Relaxed structures: amorphous SiO2/HfO2 with an oxide layer of 75% Sn and 25% Tl

Each slab has the added oxide between SiO2 below and HfO2 above. Learned potentials melted, quenched and relaxed it. DFT then relaxed only its middle, for up to 12 steps.

A slab (Hf24O109Si24Sn6Tl2), relaxed in r2SCAN:
165
Lattice="10.5 0 0 0 10.5 0 0 0 29" pbc="T T F"
O 4.976 3.59 5.144
O 7.311 4.863 5.196
O 5.118 6.359 5.205
O 5.819 0.955 5.346
O 6.064 8.851 5.256
O 8.28 0.032 5.477
O 0.345 1.408 5.523
O 8.697 2.614 5.45
O 3.318 1.573 5.623
Si 5.746 4.946 5.661
Si 4.845 2.131 5.896
Si 5.002 7.804 5.934
O 3.46 8.271 5.859
Si 6.719 10.214 5.881
Si 9.296 1.217 6.026
Si 8.514 4.124 6.008
O 9.864 5.05 5.954
Si 1.825 1.175 6.2
O 1.703 10.051 6.206
O 1.164 7.209 6.411
Si 2.095 8.552 6.686
Si 0.31 5.913 6.985
O 5.679 4.941 7.293
O 5.481 2.404 7.406
O 1.847 2.175 7.489
O 7.958 3.794 7.505
O 5.318 7.782 7.534
O 6.62 9.999 7.518
O 9.252 0.925 7.656
O 1.253 4.799 7.718
Si 6.4 3.652 7.977
O 9.771 6.56 8.011
O 2.117 8.838 8.285
Si 1.799 3.466 8.467
Si 5.643 9.071 8.467
O 8.858 8.914 8.685
O 4.357 10.012 8.785
Si 9.019 0.025 8.965
O 3.147 4.005 9.179
Si 9.513 7.52 9.285
Si 2.973 9.497 9.474
O 0.715 3.065 9.582
O 6.331 3.632 9.602
O 7.729 0.575 9.763
O 6.212 8.56 9.896
O 10.242 0.271 9.971
O 2.306 0.312 10.15
O 0.342 7.83 10.188
O 8.576 6.694 10.354
O 3.022 8.331 10.537
Si 3.291 4.58 10.701
O 3.836 6.073 10.841
Si 0.943 0.422 11.018
Si 5.777 3.145 11.049
Si 0.752 3.306 11.169
Si 7.337 0.797 11.311
O 5.913 1.566 11.254
O 4.28 3.524 11.379
O 1.922 4.362 11.527
Si 6.17 8.632 11.519
O 9.95 4.089 11.63
O 0.931 1.831 11.832
Si 3.532 7.376 11.84
Si 0.626 8.106 11.776
Si 8.465 6.756 11.98
O 7.062 9.877 12.029
O 8.424 1.649 12.12
O 0.802 9.693 12.071
O 6.923 7.327 12.17
O 4.71 8.578 12.159
O 6.56 3.918 12.265
O 1.929 7.355 12.45
O 9.75 7.596 12.524
Sn 8.492 3.521 12.712
O 8.209 5.526 13.003
O 4.276 6.418 13.219
Hf 6.012 5.676 13.74
O 8.702 3.263 14.643
O 5.378 4.086 14.881
Tl 2.282 6.715 15.008
O 6.858 6.902 15.013
O 7.458 0.898 15.232
Tl 4.658 10.285 15.243
O 2.786 1.725 15.382
O 9.979 5.638 15.383
Hf 6.987 2.853 15.844
Sn 10.259 3.721 15.935
O 10.486 1.653 15.969
Sn 3.664 3.295 16.193
Sn 8.487 6.694 16.163
O 1.68 4.323 16.333
O 9.421 8.676 16.289
Sn 8.842 0.259 16.448
O 5.293 2.012 16.562
O 7.439 4.741 16.624
Sn 1.681 1.033 16.936
O 1.918 9.597 16.902
O 8 2.194 17.488
O 4.177 4.593 17.551
Hf 0.477 8.542 17.843
O 5.061 10.111 17.822
O 10.051 3.769 17.94
O 9.954 6.684 17.863
O 7.423 7.084 17.87
O 10.23 0.031 17.989
O 4.915 6.981 18.026
O 7.579 10.159 17.977
O 2.706 2.347 18.07
Hf 6.14 5.274 18.143
Hf 6.052 1.279 18.445
Hf 0.947 5.23 18.456
O 1.914 7.153 18.453
Hf 6.061 8.599 18.574
O 5.95 3.328 18.688
Hf 8.672 3.123 19.475
Hf 3.943 3.388 19.494
O 7.716 5.071 19.516
O 2.453 4.889 19.649
Hf 3.612 6.773 19.582
Hf 8.727 6.836 19.615
Hf 8.867 10.401 19.655
O 10.198 8.605 19.78
O 7.522 1.452 19.893
O 4.758 1.605 19.99
O 10.015 1.674 20.026
O 4.938 5.23 20.018
O 10.232 5.276 20.047
O 7.612 8.58 19.954
O 4.769 8.408 20.076
O 3.692 3.356 21.691
O 8.943 3.352 21.69
O 3.694 6.848 21.686
O 8.941 6.853 21.686
O 3.691 10.365 21.683
O 8.94 10.364 21.682
O 0.967 3.354 21.89
O 6.217 3.35 21.88
O 6.215 6.847 21.887
O 0.964 6.851 21.883
O 0.965 10.355 21.88
O 6.214 10.35 21.883
Hf 5.098 1.601 22.172
Hf 10.348 1.604 22.174
Hf 5.099 5.097 22.177
Hf 10.351 5.1 22.178
Hf 5.104 8.599 22.173
Hf 10.352 8.604 22.17
Hf 7.682 3.348 23.273
Hf 2.435 3.352 23.277
Hf 7.687 6.848 23.271
Hf 2.437 6.851 23.269
Hf 2.436 10.355 23.267
Hf 7.687 10.352 23.269
O 3.725 1.604 23.645
O 8.974 1.6 23.647
O 3.727 5.102 23.649
O 8.974 5.103 23.646
O 3.728 8.604 23.639
O 8.979 8.605 23.639
O 1.283 1.601 23.701
O 6.531 1.601 23.698
O 1.286 5.105 23.704
O 6.534 5.096 23.702
O 1.29 8.603 23.692
O 6.54 8.599 23.698

A slab (Hf24O109Si24Sn6Tl2), relaxed in r2SCAN:
165
Lattice="10.5 0 0 0 10.5 0 0 0 30" pbc="T T F"
O 4.485 0.013 5.133
O 4.401 7.62 5.195
O 4.502 2.638 5.679
Si 3.951 9.093 5.732
O 2.312 8.982 5.773
O 3.802 5.15 5.875
Si 5.057 1.201 6.13
O 6.688 1.162 6.295
O 2.048 3.235 6.507
Si 3.596 3.694 6.523
Si 4.222 6.594 6.476
O 0.42 6.954 6.91
Si 1.615 8.083 6.982
O 10.227 4.294 7.132
O 8.996 0.065 7.182
O 5.656 6.439 7.218
O 4.698 9.013 7.195
O 8.428 6.353 7.408
O 2.917 7.122 7.391
Si 7.608 0.792 7.611
O 4.47 0.941 7.647
Si 0.862 3.185 7.607
Si 9.959 5.845 7.649
O 0.477 1.61 7.79
O 0.916 9.347 7.783
Si 10.395 0.1 8.044
O 4.059 3.789 8.071
Si 6.963 6.134 8.111
Si 5.059 10.08 8.343
O 6.933 4.547 8.401
O 8.03 2.126 8.482
O 6.671 10.283 8.51
O 1.39 3.783 9.034
O 10.262 5.926 9.194
Si 7.21 3.244 9.295
O 6.916 7.064 9.405
O 5.802 2.505 9.604
Si 4.356 3.236 9.564
O 10.079 10.287 9.641
O 4.529 9.694 9.811
Si 0.925 5.088 9.921
O 3.235 2.174 10.079
O 2.218 6.049 10.149
O 7.991 3.688 10.628
O 4.501 4.34 10.782
O 1.042 8.25 10.753
O 8.836 8.268 10.843
Si 10.194 9.167 10.835
Si 7.434 7.458 10.874
O 0.088 4.958 11.328
Si 2.203 7.242 11.27
Si 4.778 9.105 11.328
O 3.616 7.962 11.494
O 6.257 8.403 11.466
Si 2.679 2.328 11.589
O 7.56 6.099 11.758
O 1.575 1.246 11.914
O 2.094 3.796 11.881
Si 7.732 4.495 12.025
O 10.321 9.876 12.282
Si 4.718 3.98 12.389
O 4.766 10.221 12.478
O 4.025 2.431 12.566
O 6.321 3.892 12.623
Si 1.12 4.889 12.557
Tl 7.238 0.894 12.745
O 1.833 6.394 12.663
Si 0.949 0.261 13.081
O 8.869 4.11 13.053
O 4.081 5.007 13.423
O 2.25 10.057 13.684
O 0.06 1.116 14.118
O 0.922 4.535 14.124
Hf 3.963 0.565 14.264
O 9.514 6.602 14.513
Tl 7.057 7.478 14.56
O 5.63 1.824 14.681
Sn 9.466 4.55 14.9
Hf 2.823 5.548 14.921
O 7.679 10.157 15.333
O 2.806 1.625 15.409
O 8.667 2.617 15.371
O 7.488 4.907 15.463
Sn 9.391 0.663 15.612
O 4.556 9.762 15.652
Sn 6.661 3.029 15.826
O 1.798 7.074 15.827
O 3.057 4.006 16.066
O 4.249 6.28 16.108
Sn 10.304 7.364 16.172
O 10.466 9.437 16.193
Si 2.41 2.418 16.761
O 9.939 5.271 16.815
Hf 3.92 8.106 16.914
Sn 6.296 10.182 16.852
O 0.91 3.003 16.97
O 8.377 7.38 17.101
O 6.913 1.606 17.206
O 5.956 4.287 17.33
O 5.844 8.294 17.303
Sn 7.776 5.413 17.471
O 9.674 0.892 17.561
O 2.01 0.915 17.748
Hf 3.993 4.808 17.846
O 3.558 2.729 17.988
O 2.363 8.815 18.054
Hf 0.612 9.986 18.149
O 2.034 5.184 18.204
O 0.033 7.843 18.227
O 8.564 3.725 18.262
O 4.94 0.098 18.41
Hf 0.306 3.982 18.609
O 3.985 6.894 18.632
O 7.58 9.935 18.597
Hf 8.289 1.798 18.79
O 7.271 6.325 19.148
Hf 1.748 7.027 19.052
Hf 8.508 8.108 19.117
Hf 3.369 1.068 19.29
O 9.927 2.37 19.808
O 0.147 5.627 19.797
O 9.915 9.707 19.817
O 4.431 4.795 19.947
O 6.814 1.645 20.123
Hf 6.11 10.153 20.119
O 1.716 3.384 20.156
Hf 5.446 6.537 20.301
O 1.797 0.625 20.565
O 6.838 8.308 20.609
O 4.242 2.247 20.707
O 1.552 7.858 20.735
O 4.225 10.192 20.821
O 9.319 7.458 20.974
Hf 0.544 2.192 21.488
Hf 3.2 3.939 21.467
O 4.221 7.3 21.563
Hf 0.157 5.814 21.843
Hf 0.076 9.123 21.788
O 6.566 5.911 21.881
O 6.703 0.128 22.013
Hf 5.848 2.233 21.975
O 2.159 5.498 22.157
Hf 3.062 0.407 22.392
O 10.252 3.832 22.439
O 10.211 0.664 22.535
Hf 7.924 7.45 22.474
O 2.31 2.335 22.565
O 7.732 2.539 22.73
O 4.944 3.959 22.667
O 1.777 9.462 22.696
O 0.69 7.373 22.944
Hf 2.781 7.531 22.948
O 8.867 9.13 23.091
O 4.778 1.15 23.216
O 8.988 5.872 23.18
O 3.898 9.264 23.648
Hf 5.818 9.715 23.63
Hf 8.5 0.788 23.651
Hf 5.586 5.672 23.69
O 6.384 7.743 23.8
Hf 8.624 3.915 23.865
O 3.832 6.404 24.192
O 6.97 4.674 24.664
O 7.058 0.096 24.82
O 9.223 2.26 24.769

A slab (Hf24O109Si24Sn6Tl2), relaxed in r2SCAN:
165
Lattice="10.5 0 0 0 10.5 0 0 0 29" pbc="T T F"
O 0.985 2.749 5.079
O 1.237 5.369 5.205
O 4.037 5.784 5.277
O 2.299 7.861 5.431
O 2.121 0.061 5.453
O 10.129 0.573 5.454
O 9.185 4.072 5.662
Si 1.067 1.28 5.788
O 7.373 2.01 5.841
Si 0.334 4.105 5.776
O 6.572 4.59 5.764
Si 2.515 6.272 5.754
O 6.233 7.219 5.825
O 8.583 8.67 5.758
Si 5.492 5.781 6.091
Si 7.741 3.559 6.292
Si 1.964 9.177 6.328
O 6.373 9.893 6.298
Si 9.562 9.841 6.366
Si 7.108 8.425 6.457
Si 7.122 0.737 6.856
O 0.416 9.106 6.878
O 8.574 0.166 7.383
O 1.441 1.63 7.357
O 0.587 4.054 7.377
O 2.531 6.176 7.371
O 5.068 5.57 7.651
O 2.905 9.26 7.654
O 7.752 3.458 7.948
O 3.155 3.699 7.921
O 7.347 8.009 8.017
O 6.284 1.317 8.112
Si 1.657 3.068 8.093
Si 3.575 5.255 8.206
Si 7.051 2.445 9.064
Si 2.885 9.327 9.278
Si 7.947 8 9.476
O 9.514 8.492 9.522
O 1.278 2.985 9.622
O 3.357 5.671 9.72
O 1.752 8.214 9.705
O 2.382 0.262 9.844
O 4.394 9.168 9.944
O 8.08 1.576 10.013
O 7.898 6.502 10.114
O 6.153 3.223 10.186
O 6.972 8.955 10.313
Si 0.322 8.018 10.413
O 3.83 2.347 10.624
O 10.397 6.496 10.915
Si 5.615 9.436 11.032
Si 2.893 1.109 11.128
Si 1.153 3.218 11.194
Si 3.221 5.479 11.312
Si 5.008 3.186 11.378
Si 8.831 6.36 11.434
Si 7.771 1.061 11.529
O 10.093 3.377 11.454
O 6.223 0.434 11.557
O 1.984 4.503 11.697
O 4.602 4.731 11.729
O 0.341 8.928 11.77
O 1.654 1.839 11.902
O 2.969 6.933 11.954
O 3.705 0.167 12.137
O 8.756 10.426 12.115
O 8.385 5.065 12.286
O 8.565 7.705 12.323
O 5.393 8.601 12.421
O 7.975 2.362 12.525
Si 9.032 3.61 12.624
Si 9.446 9.048 12.605
O 5.216 2.524 12.844
Sn 3.728 8.092 13.313
Hf 4.871 0.793 13.767
O 9.8 3.664 14.045
O 9.741 9.022 14.175
O 3.372 9.673 14.413
O 6.588 0.11 14.519
O 3.603 6.676 14.685
Tl 9.474 1.177 15.074
Tl 6.109 5.644 15.424
O 0.662 6.11 15.45
O 8.604 6.298 15.379
O 4.173 1.254 15.559
Sn 9.654 4.663 15.773
Hf 9.86 7.842 15.757
Sn 2.32 6.952 16.118
O 1.291 8.654 16.061
Hf 2.69 0.067 16.202
O 5.316 8.329 16.226
O 8.289 3.299 16.296
Sn 6.604 9.829 16.3
O 1.278 1.431 16.358
O 8.426 8.962 16.664
O 0.104 4.268 17.503
O 6.758 0.925 17.674
O 3.279 9.326 17.728
O 3.217 6.521 17.801
O 2.938 3.846 17.912
O 9.777 6.902 17.864
O 3.074 1.29 18.101
Hf 1.231 2.6 18.116
Sn 8.036 2.587 18.132
O 6.212 3.578 18.108
O 6.483 6.509 18.085
O 9.834 1.584 18.16
Hf 4.713 7.962 18.307
O 6.442 9.043 18.295
Sn 4.484 2.724 18.495
Hf 8.094 7.796 18.476
O 8.351 4.24 19.305
O 1.056 9.495 19.333
Hf 10.133 5.435 19.398
Hf 2.847 5.321 19.544
Hf 6.472 0.035 19.635
Hf 10.03 0.168 19.614
Hf 6.42 5.168 19.575
O 8.435 9.422 19.65
Hf 2.842 10.35 19.561
O 1.157 4.099 19.706
O 4.584 4.186 19.917
O 4.624 9.363 19.87
O 4.887 1.416 19.967
O 1.271 1.457 19.965
O 8.012 1.484 19.989
O 1.249 6.603 20.009
O 4.683 6.672 19.974
O 8.232 6.605 20.073
O 2.958 0.273 21.667
O 6.467 0.276 21.665
O 9.969 0.276 21.661
O 2.956 5.525 21.669
O 6.466 5.53 21.665
O 9.963 5.529 21.672
O 2.961 2.797 21.867
O 6.464 2.801 21.857
O 9.962 2.803 21.859
O 2.971 8.05 21.864
O 6.471 8.053 21.856
O 9.973 8.051 21.864
Hf 8.215 1.685 22.146
Hf 1.21 1.683 22.15
Hf 4.714 1.685 22.153
Hf 1.22 6.933 22.157
Hf 4.72 6.936 22.151
Hf 8.22 6.936 22.152
Hf 6.465 4.27 23.247
Hf 6.473 9.518 23.247
Hf 9.973 9.521 23.248
Hf 2.962 4.268 23.253
Hf 9.962 4.269 23.252
Hf 2.971 9.518 23.253
O 1.214 0.307 23.622
O 4.717 0.309 23.621
O 8.224 0.309 23.616
O 1.214 5.558 23.629
O 4.713 5.56 23.619
O 8.211 5.561 23.624
O 1.208 3.116 23.679
O 4.716 3.12 23.677
O 8.212 3.119 23.675
O 1.225 8.366 23.685
O 4.726 8.368 23.679
O 8.22 8.369 23.677

A slab (Hf24O109Si24Sn6Tl2), relaxed in r2SCAN:
165
Lattice="10.5 0 0 0 10.5 0 0 0 29" pbc="T T F"
O 5.09 1.649 5.102
O 2.459 2.173 5.118
O 3.092 10.142 5.085
O 7.808 2.2 5.367
O 2.63 7.328 5.392
Si 3.602 1.123 5.588
O 6.095 4.151 5.629
O 10.441 2.784 5.682
O 9.418 0.23 5.846
Si 6.279 2.517 5.819
O 2.141 4.635 5.776
O 0.182 6.115 5.838
Si 3.26 8.761 5.935
Si 1.507 3.139 6.014
Si 9.194 1.832 6.144
Si 1.749 6.162 6.168
O 4.846 8.746 6.159
O 8.343 5.433 6.275
O 9.32 8.074 6.402
Si 6.777 5.261 6.619
O 6.265 6.781 6.574
O 7.219 9.412 6.697
Si 9.443 6.507 6.774
Si 8.832 9.543 6.798
Si 6.088 8.315 7.065
O 3.617 1.126 7.218
O 6.202 2.205 7.418
O 2.619 8.9 7.413
O 1.699 2.822 7.609
O 8.988 1.961 7.769
O 1.749 6.509 7.775
O 6.53 4.688 8.119
Si 3.077 2.262 8.245
O 4.138 3.494 8.346
O 9.324 9.931 8.297
O 9.465 6.393 8.405
Si 5.746 3.326 8.496
Si 2.61 7.685 8.487
O 5.972 8.357 8.697
O 3.969 6.852 8.801
Si 9.457 0.922 8.972
O 2.989 1.532 9.649
O 0.443 0.899 9.681
Sn 0.231 6.392 9.849
Si 5.148 7.496 9.781
O 1.588 7.88 9.779
O 5.79 3.121 10.124
O 1.138 4.695 10.132
O 8.445 1.277 10.159
Si 1.754 1.165 10.605
O 6.181 6.588 10.568
O 4.219 8.499 10.686
O 8.314 3.79 11.173
O 3.526 4.305 11.152
O 9.368 6.607 11.27
Si 1.938 4.048 11.378
O 2.304 10.364 11.427
Si 8.227 2.211 11.477
O 1.556 2.469 11.537
Si 4.99 3.66 11.484
Sn 7.57 5.641 11.704
Si 3.543 9.368 11.862
O 6.885 1.498 12.106
O 5.955 4.61 12.345
O 4.529 2.384 12.437
Tl 10.274 8.899 12.406
O 4.852 10.213 12.399
O 9.421 1.815 12.55
O 1.473 4.785 12.749
Si 5.493 1.17 12.835
O 2.851 8.393 12.961
O 7.351 7.262 13.295
O 8.662 5.277 13.566
O 8.438 10.193 13.79
Si 9.086 1.207 14.033
Sn 0.08 5.058 14.038
O 5.697 0.764 14.409
Hf 6.745 9.204 14.376
O 7.966 2.207 14.652
Si 7.862 6.402 14.68
Sn 2.781 7.838 14.838
O 10.433 1.203 14.944
O 0.99 6.639 14.892
O 4.86 8.425 15.062
O 6.596 5.529 15.374
O 7.434 7.76 15.606
O 1.542 9.176 15.635
O 0.567 4.024 15.671
O 9.05 5.832 15.853
O 3.545 6.431 16.016
Sn 6.708 1.568 16.062
O 7.13 10.108 16.14
O 2.978 2.567 16.307
Hf 1.071 2.069 16.387
Hf 5.523 6.986 16.419
O 5.858 3.3 16.533
Hf 7.748 4.428 16.827
Hf 0.715 5.804 16.928
Si 0.648 9.25 17.004
O 8.488 2.649 17.054
O 9.547 9.104 17.138
Sn 3.918 4.016 17.27
O 1.1 0.186 17.665
O 1.159 7.831 17.829
O 2.122 4.861 17.921
O 5.22 5.519 17.863
O 6.361 8.097 17.931
O 6.761 0.971 18.102
Hf 7.806 9.685 18.085
O 0.573 2.585 18.176
O 10.006 5.163 18.288
O 7.488 4.306 18.734
O 9.137 0.435 19.137
Hf 8.154 2.277 19.066
O 4.296 3.353 19.098
O 3.804 7.996 19.365
Tl 4.392 0.891 19.671
Hf 0.51 1.049 19.687
Hf 0.667 4.182 19.695
Hf 1.932 7.891 19.718
Hf 5.808 4.366 19.847
Hf 5.716 7.919 19.851
O 6.964 9.425 20.098
O 9.694 2.788 20.189
O 1.776 2.571 20.346
O 1.546 6.044 20.314
O 6.541 6.209 20.341
O 1.506 9.762 20.263
O 6.691 2.639 20.386
O 0.32 0.909 21.958
O 5.57 0.904 21.97
O 0.316 4.405 21.959
O 5.565 4.399 21.972
O 0.318 7.907 21.96
O 5.567 7.895 21.971
O 2.849 0.904 22.154
O 8.098 0.902 22.164
O 2.845 4.408 22.156
O 8.092 4.399 22.172
O 2.847 7.907 22.156
O 8.095 7.901 22.167
Hf 1.732 2.655 22.437
Hf 1.731 6.156 22.44
Hf 1.732 9.656 22.44
Hf 6.981 2.65 22.459
Hf 6.981 6.15 22.458
Hf 6.984 9.652 22.454
Hf 9.573 0.903 23.549
Hf 4.316 0.902 23.551
Hf 4.314 4.404 23.552
Hf 9.573 4.401 23.551
Hf 4.314 7.903 23.552
Hf 9.571 7.902 23.55
O 5.611 2.65 23.931
O 0.368 2.656 23.916
O 5.612 6.148 23.931
O 0.367 6.154 23.917
O 0.366 9.658 23.915
O 5.61 9.652 23.921
O 8.426 2.649 23.984
O 3.169 2.655 23.967
O 3.168 6.157 23.972
O 8.427 6.154 23.98
O 3.168 9.654 23.974
O 8.425 9.654 23.98

A slab (Hf24O109Si24Sn6Tl2), relaxed in r2SCAN:
165
Lattice="10.5 0 0 0 10.5 0 0 0 29" pbc="T T F"
O 4.387 8.602 5.096
O 2.157 7.042 5.236
O 7.006 9.18 5.261
O 1.742 9.541 5.314
O 4.971 0.527 5.506
O 9.665 8.575 5.524
Si 2.89 8.423 5.672
Si 5.517 9.542 5.813
O 10.315 5.756 5.916
O 10.125 0.453 6.044
O 5.868 2.868 5.951
O 2.182 4.626 5.976
O 7.888 6.806 6.02
O 8.047 4.34 6.12
Si 8.16 8.385 6.095
Si 0.329 9.527 6.134
Si 1.388 6 6.213
O 3.144 2.26 6.259
Si 4.702 1.822 6.418
O 0.4 2.81 6.434
Si 8.85 5.644 6.585
Si 1.938 3.24 6.739
Si 7.188 3.207 6.843
Si 9.874 1.693 7.016
O 8.286 2.009 6.998
O 3.113 8.473 7.289
O 5.635 9.435 7.426
O 1.496 6.551 7.745
O 8.072 8.752 7.689
O 0.643 9.047 7.672
O 4.987 1.571 8.01
O 8.966 5.626 8.208
Si 1.843 8.073 8.213
O 1.97 3.516 8.324
O 6.578 3.609 8.312
O 10.328 1.296 8.501
Si 6.776 9.222 8.553
Si 5.479 2.68 9.113
O 7.321 10.475 9.414
O 4.125 3.34 9.738
O 6.091 8.253 9.66
O 2.122 1.398 9.849
Si 2.538 3.001 9.75
Si 9.268 5.993 9.787
O 2.06 8.233 9.756
Si 0.521 0.987 9.912
O 10.146 7.352 10.209
O 6.198 2.037 10.39
O 10.01 4.7 10.407
O 7.833 6.121 10.493
O 0.265 9.989 10.476
Si 0.757 8.449 10.705
Si 6.926 0.671 10.82
O 10.366 2.056 10.927
O 1.789 3.715 11.021
Si 5.671 8.471 11.207
Si 0.167 3.603 11.369
O 4.132 8.085 11.459
O 5.866 10.097 11.585
O 8.143 0.996 11.775
Si 7.33 6.188 12.045
O 6.126 5.118 12.198
O 6.651 7.677 12.2
O 1.466 8.338 12.162
O 4.765 1.998 12.731
Si 3.039 8.261 12.659
O 9.942 3.489 12.849
O 8.601 6.097 13.009
Tl 1.997 1.638 13.346
O 0.988 5.445 13.276
Sn 5.383 3.762 13.371
O 3.42 4.257 13.393
O 3.424 9.671 13.37
Hf 8.611 1.883 13.492
O 3.153 6.961 13.613
Sn 5.03 0.322 13.755
Si 2.479 5.499 13.879
O 7.358 3.381 14.021
O 6.972 0.734 14.086
Sn 9.771 5.255 14.345
O 9.301 0.781 14.941
O 3.859 1.292 15.232
O 5.267 4.025 15.409
O 5.596 9.744 15.421
O 2.403 5.168 15.473
O 9.562 3.502 15.583
O 8.046 5.662 15.701
O 10.486 6.559 15.726
Hf 7.586 0.084 15.942
O 1.526 2.57 16.102
Sn 7.244 3.875 16.077
Hf 3.424 3.336 16.17
Tl 0.638 9.879 16.217
O 8.661 8.963 16.414
O 7.169 1.993 16.73
Sn 4.568 0.239 16.846
Si 0.114 2.993 16.8
Sn 8.736 7.09 17.052
Hf 1.53 6.081 17.157
O 2.825 7.513 17.228
O 4.49 2.171 17.561
O 10.023 1.789 17.717
O 3.077 4.464 17.724
O 6.371 10.39 17.747
O 0.301 4.311 17.753
O 6.846 4.193 18.073
O 7.037 7.05 18.09
O 3.348 9.903 18.089
O 10.313 6.8 18.235
Hf 6.209 2.269 18.811
Hf 3.361 7.852 19.113
O 1.969 6.235 19.348
O 7.843 1.187 19.531
Hf 6.677 5.672 19.477
O 4.644 6.283 19.537
O 1.399 1.248 19.728
Hf 9.911 1.587 19.74
Hf 3.338 4.68 19.693
Hf 10.36 5.189 19.683
Hf 6.814 9.852 19.718
Hf 3.086 0.331 19.893
O 5.059 1.018 19.858
O 9.258 3.398 20.008
O 5.223 3.735 20.044
O 8.547 5.853 19.971
O 5.02 8.861 20.115
O 2.071 9.001 20.126
O 1.573 3.863 20.235
O 8.434 8.972 20.168
O 3.359 4.972 21.798
O 6.861 4.969 21.797
O 10.358 4.972 21.796
O 3.366 10.218 21.793
O 6.86 10.221 21.795
O 10.367 10.223 21.792
O 3.362 2.444 21.983
O 6.857 2.444 21.988
O 10.359 2.446 21.99
O 3.36 7.693 21.994
O 6.864 7.691 21.985
O 10.356 7.695 21.991
Hf 1.61 3.562 22.276
Hf 5.109 3.563 22.278
Hf 8.608 3.561 22.279
Hf 1.609 8.809 22.276
Hf 5.113 8.809 22.277
Hf 8.609 8.811 22.276
Hf 3.362 0.974 23.375
Hf 6.859 0.976 23.379
Hf 10.361 0.974 23.377
Hf 3.357 6.223 23.383
Hf 6.86 6.225 23.38
Hf 10.355 6.224 23.382
O 1.614 10.178 23.747
O 5.113 10.181 23.75
O 8.614 10.184 23.744
O 1.614 2.12 23.8
O 5.107 2.124 23.806
O 8.608 2.124 23.805
O 1.607 4.928 23.752
O 5.106 4.931 23.753
O 8.607 4.931 23.752
O 1.603 7.37 23.806
O 5.112 7.372 23.804
O 8.606 7.376 23.811
